Relaxed surfaces of Sr2RhO5 (P21/c)

Miller indices refer to the conventional cell with roughly a = 13.1 Å, b = 5.5 Å, c = 14.3 Å, beta = 123.2°. A slab's termination, or an adsorbate's site, needn't be the most stable one. Unless it was free, the lattice is the bulk crystal's, which may come from another functional.

A (100) slab (80 O, 16 Rh and 32 Sr atoms), relaxed in r2SCAN with the first 56 atoms held:
128
Lattice="10.9377 0 0 -0.0375 14.3449 0 0 0 25.4656" pbc="T T F"
Rh 1.296 5.877 10.7
Rh 6.765 5.877 10.7
Rh 1.387 13.053 10.696
Rh 6.856 13.053 10.696
Sr 1.377 2.397 10.862
Sr 6.846 2.397 10.862
Sr 1.324 9.571 10.859
Sr 6.793 9.571 10.859
O 3.964 2.045 11.078
O 9.432 2.045 11.078
O 4.215 9.218 11.079
O 9.683 9.218 11.079
O 0.043 4.623 11.22
O 5.511 4.623 11.22
O 2.644 11.799 11.213
O 8.113 11.799 11.213
O 2.772 4.913 11.32
O 8.241 4.913 11.32
O 5.389 12.087 11.331
O 10.858 12.087 11.331
O 1.564 14.06 12.248
O 7.033 14.06 12.248
O 1.12 6.877 12.255
O 6.589 6.877 12.255
Sr 4.023 7.033 12.292
Sr 9.492 7.033 12.292
Sr 4.129 14.203 12.285
Sr 9.598 14.203 12.285
O 1.227 3.299 13.21
O 6.696 3.299 13.21
Sr 4.046 3.444 13.162
Sr 9.515 3.444 13.162
O 1.477 10.47 13.207
O 6.946 10.47 13.207
Sr 4.128 10.617 13.161
Sr 9.597 10.617 13.161
O 0.092 1.023 14.184
O 5.56 1.023 14.184
O 2.82 1.339 14.191
O 8.289 1.339 14.191
O 2.612 8.19 14.193
O 8.081 8.19 14.193
O 5.356 8.509 14.178
O 10.824 8.509 14.178
O 4.188 5.623 14.377
O 9.657 5.623 14.377
O 3.969 12.801 14.376
O 9.438 12.801 14.376
Sr 1.335 5.958 14.597
Sr 6.804 5.958 14.597
Sr 1.345 13.133 14.587
Sr 6.814 13.133 14.587
Rh 1.326 2.281 14.765
Rh 6.795 2.281 14.765
Rh 1.375 9.454 14.762
Rh 6.844 9.454 14.762
O 4.328 0.159 7.736
O 9.797 0.159 7.736
O 3.86 7.323 7.744
O 9.328 7.323 7.744
Sr 1.401 0.338 7.921
Sr 6.87 0.338 7.921
Sr 1.308 7.509 7.926
Sr 6.777 7.509 7.926
O 2.717 2.266 8.709
O 8.185 2.266 8.709
O 5.392 2.485 8.704
O 10.861 2.485 8.704
O -0.018 9.439 8.699
O 5.451 9.439 8.699
O 2.779 9.655 8.712
O 8.247 9.655 8.712
O 1.511 5.216 8.918
O 6.98 5.216 8.918
O 1.158 12.393 8.915
O 6.627 12.393 8.915
Sr 4.05 4.668 9.155
Sr 9.519 4.668 9.155
Sr 4.107 11.834 9.159
Sr 9.576 11.834 9.159
Rh 4.156 1.243 9.28
Rh 9.625 1.243 9.28
Rh 4.02 8.413 9.285
Rh 9.489 8.413 9.285
O 5.186 6.902 9.902
O 10.655 6.902 9.902
O 2.965 14.068 9.893
O 8.434 14.068 9.893
O 0.281 0.297 10.123
O 5.75 0.297 10.123
O 2.436 7.463 10.119
O 7.905 7.463 10.119
O 2.439 3.864 15.387
O 7.907 3.864 15.387
O 0.258 11.046 15.37
O 5.727 11.046 15.37
O 5.195 3.311 15.511
O 10.664 3.311 15.511
O 2.974 10.478 15.509
O 8.443 10.478 15.509
Rh 4.033 4.813 16.175
Rh 9.502 4.813 16.175
Rh 4.122 11.987 16.174
Rh 9.591 11.987 16.174
Sr 4.093 1.077 16.307
Sr 9.562 1.077 16.307
Sr 4.083 8.247 16.301
Sr 9.551 8.247 16.301
O 1.192 8.793 16.549
O 6.661 8.793 16.549
O 1.491 1.612 16.55
O 6.96 1.612 16.55
O 0.003 5.835 16.745
O 5.472 5.835 16.745
O 2.675 13.007 16.731
O 8.144 13.007 16.731
O 2.801 6.055 16.767
O 8.27 6.055 16.767
O 5.35 13.226 16.773
O 10.819 13.226 16.773
Sr 1.319 3.91 17.548
Sr 6.788 3.91 17.548
Sr 1.366 11.084 17.544
Sr 6.835 11.084 17.544
O 3.906 3.712 17.714
O 9.375 3.712 17.714
O 4.261 10.888 17.712
O 9.73 10.888 17.712

A (010) slab (80 O, 16 Rh and 32 Sr atoms), relaxed in r2SCAN with the first 52 atoms held:
128
Lattice="13.0624 0 0 5.2145 12.0078 0 0 0 26.5153" pbc="T T F"
O 11.947 7.576 11.655
O 6.577 1.902 11.759
Sr 9.086 1.871 11.846
O 13.108 4.048 11.751
O 7.374 6.71 11.794
Rh 13.798 7.583 11.835
Sr 15.536 10.399 11.832
Rh 4.657 1.574 11.945
Rh 12.362 2.346 11.856
Sr 2.503 4.58 11.907
Sr 10.496 5.522 11.876
Sr 5.162 7.874 11.947
Rh 8.436 8.348 11.924
Sr 11.639 10.581 11.873
Sr 6.565 11.518 11.904
O 11.296 0.712 11.994
Sr 6.39 4.393 11.957
O 15.716 7.906 12.029
O 9.18 10.052 12.02
O 2.808 1.561 12.118
O 10.953 3.275 12.982
O 13.459 9.206 12.994
O 4.906 0.243 13.202
O 4.432 5.645 13.211
O 9.609 7.615 13.161
O 4.858 10.198 13.169
O 13.366 1.878 13.346
O 13.792 6.43 13.305
O 13.318 11.832 13.314
O 8.615 4.46 13.354
O 4.764 2.869 13.521
O 7.27 8.801 13.534
O 15.416 10.514 14.398
O 9.043 2.024 14.495
O 2.508 4.169 14.486
O 6.928 11.363 14.521
Sr 11.659 0.557 14.611
Sr 6.584 1.495 14.643
Rh 9.787 3.727 14.592
Sr 13.062 4.202 14.569
Sr 7.728 6.554 14.639
Sr 15.721 7.495 14.608
Sr 11.833 7.682 14.558
Rh 13.566 10.501 14.57
Sr 2.687 1.677 14.684
Rh 4.426 4.492 14.68
O 10.85 5.365 14.721
Rh 5.862 9.729 14.659
Sr 9.137 10.204 14.669
O 5.115 8.028 14.764
O 11.647 10.173 14.756
O 6.277 4.499 14.86
O 5.025 10.56 7.804
O 4.137 5.64 7.85
O 8.776 4.822 8.005
O 12.844 11.851 7.965
O 4.479 2.83 8.159
O 7.395 9.052 8.178
O 15.169 10.559 8.622
O 9.035 2.205 8.825
Sr 6.544 1.938 9.117
Sr 7.266 6.704 9.142
Rh 5.973 9.83 9.132
Rh 13.423 10.63 9.133
Sr 11.638 0.307 9.208
Rh 9.714 3.865 9.185
Rh 4.348 4.434 9.156
Sr 15.988 7.458 9.237
O 2.388 4.128 9.332
O 11.018 5.328 9.328
O 5.189 8.113 9.336
Sr 13.127 4.17 9.396
O 6.24 4.457 9.393
Sr 11.734 7.637 9.352
O 11.577 10.023 9.37
O 7.015 11.497 9.393
Sr 2.728 1.709 9.463
Sr 9.1 10.251 9.457
O 11.174 2.755 10.134
O 13.907 8.876 10.134
O 4.741 0.463 10.402
O 13.993 6.323 10.447
O 9.39 7.834 10.35
O 13.466 1.678 10.49
O 4.207 5.808 10.53
O 4.648 10.465 10.466
O 13.618 11.675 10.634
O 8.777 4.172 10.723
O 4.379 3.157 10.85
O 7.056 9.224 10.862
O 11.168 2.852 15.654
O 13.844 8.919 15.665
O 9.447 7.904 15.792
O 4.605 0.4 15.882
O 13.575 1.61 16.049
O 14.016 6.268 15.985
O 4.758 10.398 16.025
O 4.231 5.752 16.068
O 13.482 11.613 16.114
O 8.834 4.242 16.165
O 4.317 3.2 16.381
O 7.05 9.321 16.381
O 11.209 0.579 17.122
Sr 9.124 1.825 17.058
O 6.647 2.053 17.145
O 11.984 7.619 17.122
Sr 5.096 7.905 17.119
Sr 15.496 10.366 17.053
O 13.035 3.961 17.18
Sr 6.49 4.439 17.163
O 7.206 6.748 17.187
O 15.836 7.947 17.184
Sr 2.236 4.618 17.278
Rh 8.509 8.211 17.33
Sr 6.586 11.768 17.308
Rh 4.801 1.446 17.383
Rh 12.251 2.245 17.383
Sr 10.958 5.371 17.373
Rh 13.875 7.642 17.359
Sr 11.679 10.138 17.399
O 9.188 9.871 17.69
O 3.055 1.516 17.893
O 10.829 3.024 18.337
O 13.745 9.246 18.356
O 9.449 7.254 18.509
O 5.379 0.224 18.55
O 13.199 1.514 18.711
O 14.085 6.435 18.665
